Relaxed surfaces of MoWC (P21/c)

Miller indices refer to the conventional cell with roughly a = 4.7 Å, b = 5.2 Å, c = 7.6 Å, beta = 127.8°. A slab's termination, or an adsorbate's site, needn't be the most stable one. Unless it was free, the lattice is the bulk crystal's, which may come from another functional.

A (110) slab (16 C, 16 Mo and 16 W atoms), relaxed in r2SCAN:
48
Lattice="7.028 0 0 3.1579 6.9955 0 0 0 26.6093" pbc="T T F"
Mo 3.912 5.208 7.616
C 7.965 2.734 8.16
W 8.136 4.844 8.195
C 9.485 6.49 8.151
Mo 5.922 2.926 8.369
W 2.957 2.684 8.728
C 2.881 0.637 8.961
W 0.79 0.796 8.988
C 4.43 4.148 9.179
Mo 4.932 0.542 9.352
W 5.932 5.621 9.519
Mo 2.951 5.324 10.156
Mo 7.838 3.458 10.397
W 4.939 3.155 10.947
Mo 2.743 1.264 11.143
C 4.837 1.084 11.383
C 6.369 4.652 11.353
W 6.923 0.956 11.594
W 7.784 6.075 12
C 1.305 2.422 12.195
C 2.838 5.945 12.185
Mo 4.945 5.784 12.408
W 2.754 3.877 12.65
Mo 6.881 3.609 13.169
Mo 4.657 1.679 13.441
W 1.756 1.411 13.959
Mo 9.751 6.5 14.201
C 3.205 2.867 14.415
C 4.831 6.339 14.424
W 6.912 6.209 14.609
W 4.615 4.332 15.015
C 6.701 4.204 15.226
C 5.17 0.637 15.257
Mo 8.796 4.024 15.466
W 6.599 2.134 15.662
Mo 3.701 1.83 16.213
Mo 4.717 6.96 16.453
W 8.765 6.662 17.09
Mo 6.607 4.746 17.257
C 7.109 1.141 17.43
W 3.72 4.493 17.622
C 8.658 4.652 17.649
W 1.553 2.604 17.881
Mo 5.616 2.363 18.241
W 3.402 0.445 18.414
C 3.573 2.554 18.45
C 5.211 5.794 18.458
Mo 0.598 0.08 18.993

A (11-2) slab (16 C, 16 Mo and 16 W atoms), relaxed in r2SCAN:
48
Lattice="7.028 0 0 -3.1867 7.0114 0 0 0 26.6095" pbc="T T F"
W 2.693 2.675 7.652
C 1.247 1.404 8.178
Mo -0.144 3.028 8.16
C -0.34 5.14 8.186
W 4.651 4.955 8.404
Mo 1.712 5.21 8.708
Mo 2.759 0.078 8.99
C 4.86 0.245 8.996
C 3.172 3.729 9.212
W -0.124 0.329 9.374
Mo 4.704 2.253 9.559
W 1.7 2.578 10.175
W -0.395 4.407 10.387
Mo 3.737 4.746 10.933
W 1.472 6.674 11.162
C 5.167 3.261 11.391
C 3.561 6.809 11.387
Mo -1.368 6.934 11.622
Mo -0.431 1.826 11.986
C 1.664 1.953 12.193
C 0.058 5.463 12.166
W 3.757 2.061 12.397
Mo 1.51 4.021 12.691
W -1.381 4.319 13.184
W 3.432 6.195 13.426
Mo 0.541 6.494 13.919
W 1.48 1.443 14.213
C 3.573 1.55 14.416
C 1.993 5.052 14.443
Mo 5.668 1.677 14.624
Mo 3.418 3.58 14.988
C 0.07 0.242 15.218
C -1.511 3.706 15.222
W 0.579 3.841 15.447
Mo -1.686 5.769 15.676
W 2.446 6.108 16.223
W 3.537 0.926 16.434
Mo 0.533 1.25 17.05
W 5.361 3.174 17.236
C -1.122 6.786 17.398
C 0.377 3.259 17.613
Mo 2.478 3.425 17.619
Mo 0.339 5.305 17.901
W 4.427 5.56 18.205
Mo 5.381 0.476 18.449
C 3.99 2.099 18.432
C 2.39 5.375 18.423
W 2.544 0.828 18.958

A (100) slab (12 C, 12 Mo and 12 W atoms), relaxed in r2SCAN:
36
Lattice="5.2056 0 0 0 7.6752 0 0 0 25.0154" pbc="T T F"
Mo 0.368 2.442 7.589
Mo 2.235 6.28 7.589
C 3.753 1.769 8.033
C 4.055 5.606 8.033
W 3.135 3.749 8.441
W 4.673 7.587 8.441
W 2.217 1.05 9.232
C 1.317 2.972 9.242
W 0.386 4.887 9.232
C 1.285 6.81 9.242
Mo 4.778 2.207 10.196
Mo 3.03 6.045 10.196
Mo 2.206 3.479 11.088
Mo 0.397 7.317 11.088
W 3.023 0.829 12.021
W 4.785 4.667 12.021
C 3.91 2.761 12.054
C 3.899 6.599 12.054
C 1.307 0.077 12.962
W 0.42 2.009 12.994
C 1.296 3.915 12.962
W 2.182 5.847 12.994
Mo 3 3.196 13.927
Mo 4.809 7.034 13.927
Mo 2.175 0.631 14.819
Mo 0.427 4.469 14.819
W 4.819 1.788 15.783
C 3.888 3.703 15.773
W 2.989 5.626 15.783
C 3.92 7.541 15.773
W 2.071 2.926 16.574
W 0.532 6.764 16.574
C 1.15 1.069 16.982
C 1.452 4.907 16.982
Mo 2.971 0.396 17.426
Mo 4.838 4.233 17.426

A (210) slab (24 C, 24 Mo and 24 W atoms), relaxed in r2SCAN:
72
Lattice="7.6752 0 0 -2.8916 11.0601 0 0 0 26.4505" pbc="T T F"
Mo 3.442 9.182 7.673
C -1.182 7.933 8.543
C -0.005 10.653 8.635
Mo -0.489 6.072 8.726
C 2.661 7.698 8.701
W 0.778 8.693 8.716
C 4.037 10.788 8.702
W 4.869 0.246 8.838
W 4.657 7.149 9.229
W -1.832 9.797 9.221
Mo 2.235 1.415 9.344
Mo 3.447 4.271 9.266
Mo 7.321 1.054 10.28
W 1.971 6.579 10.286
Mo 3.176 9.347 10.322
C 6.576 2.981 10.439
W 0.803 3.771 10.368
C 2.748 2.974 10.604
C 0.045 5.712 10.614
C 3.89 5.731 10.571
W 4.685 2.126 10.752
W 5.809 4.848 10.91
Mo -0.677 7.685 10.879
Mo 0.581 10.432 10.878
Mo 4.425 7.199 12.029
W -2.07 9.919 11.997
W 2.027 1.644 12.089
Mo 3.15 4.422 12.071
C 0.086 0.8 12.322
C 3.976 0.879 12.31
C -0.15 9.113 12.376
C 3.697 9.14 12.373
Mo -0.635 2.756 12.648
W 1.769 8.29 12.611
W 5.853 0.015 12.712
Mo 0.582 5.491 12.659
W 5.606 5.025 13.739
Mo 4.419 2.283 13.802
W -0.877 7.81 13.84
Mo 0.311 10.608 13.792
C -0.192 4.16 14.14
C 3.698 4.239 14.128
C 1.042 6.986 14.074
C 4.871 6.96 14.077
Mo 0.634 0.617 14.38
W 1.757 3.395 14.362
Mo 4.142 8.901 14.421
W 2.962 6.181 14.453
W 5.65 0.191 15.541
Mo 0.312 5.667 15.572
Mo 1.569 8.414 15.571
W 6.774 2.913 15.698
C 1.037 2.065 15.847
C 0.847 10.388 15.837
C 4.678 10.368 15.88
C 4.883 2.059 16.012
W 2.981 1.268 16.083
Mo 5.391 6.752 16.129
Mo 4.138 3.985 16.171
W -1.079 9.521 16.164
Mo 1.549 3.625 17.106
Mo 0.337 0.769 17.184
W 2.724 6.302 17.229
W 3.911 8.951 17.221
W -1.085 4.794 17.612
C 4.531 5.311 17.749
W 0.115 7.407 17.735
C -1.769 8.402 17.75
Mo 1.381 10.028 17.725
C 0.898 5.446 17.816
C 2.075 8.166 17.908
Mo 5.125 6.918 18.777
